Hexagonal NbCuB from first principles

NbCuB was modelled from NbNiB (P-62m; itself a constructed crystal) by replacing Ni by Cu.

Structure relaxed by PBEsol in our DFT code. Relaxed separately: the machine-learned potential MACE-MPA-0.

Computing times, on virtual CPUs of a shared AMD EPYC server
Method | k-points | One run
PBEsol (our DFT code) | 7×7×10 | 32 s on 1 CPU
r2SCAN (our DFT code) | 7×7×10 | 53 s on 1 CPU
MS1 (VASP) | 7×7×10 | not given
HSE06 (our DFT code) | 7×7×10 | 74 s on 8 CPUs
HISS (our DFT code) | 7×7×10 | 82 s on 8 CPUs
MACE-MPA-0 | n/a | under 1 s on 1 CPU
One run is the wall time to compute the 9-atom cell from scratch, at fixed geometry with those k-points, plus any analysis of its bands, orbitals and charges, which differs between methods.

The resistivity is only the part that phonons cause in a perfect, ordered crystal, by the Boltzmann equation with harmonic phonons and no thermal expansion. In tests, half of 74 compounds measured 1.1 to 2 times r2SCAN's value, or 1.2 to 2.1 times PBEsol's, in part from their defects. A quarter measured more, carbides often several times as much, and a few about a third less than was computed. With a mean free path under about 3 nm a real metal's resistivity begins to saturate. That is left out, and may be why PBEsol puts titanium's and vanadium's about 25% high. The mean over directions is the inverse of the mean conductivity, and is near a polycrystal's value.

The crystal is hexagonal (P-62m). Its primitive cell in extended XYZ format, in Å:
9
Lattice="5.8666 0 0 -2.9333 5.0806 0 0 0 3.3793" pbc="T T T"
B 0 0 0
B 0 3.387 1.69
B 2.933 1.694 1.69
Cu 4.433 0 1.69
Cu 0.717 1.242 1.69
Cu -2.216 3.839 1.69
Nb 2.429 0 0
Nb 1.719 2.977 0
Nb -1.214 2.103 0

Method | Formation energy (eV/atom) | Volume per atom (Å³) | Resistivity from phonons at 300 K (mean over directions), in μΩ cm | Bulk modulus (GPa)
PBEsol | −0.280 | 11.19 | 92.3 | 246
MACE-MPA-0 | −0.230 | 11.42 | n/a | 214

It has no band gap in PBEsol, and the states at the Fermi level are mainly Nb d. It has none in HSE06 or HISS either.

At 0 K, PBEsol finds no imaginary vibration in a supercell of 144 atoms, though r2SCAN in our DFT code finds an imaginary vibration in a supercell of 144 atoms, which may only come from too few k-points.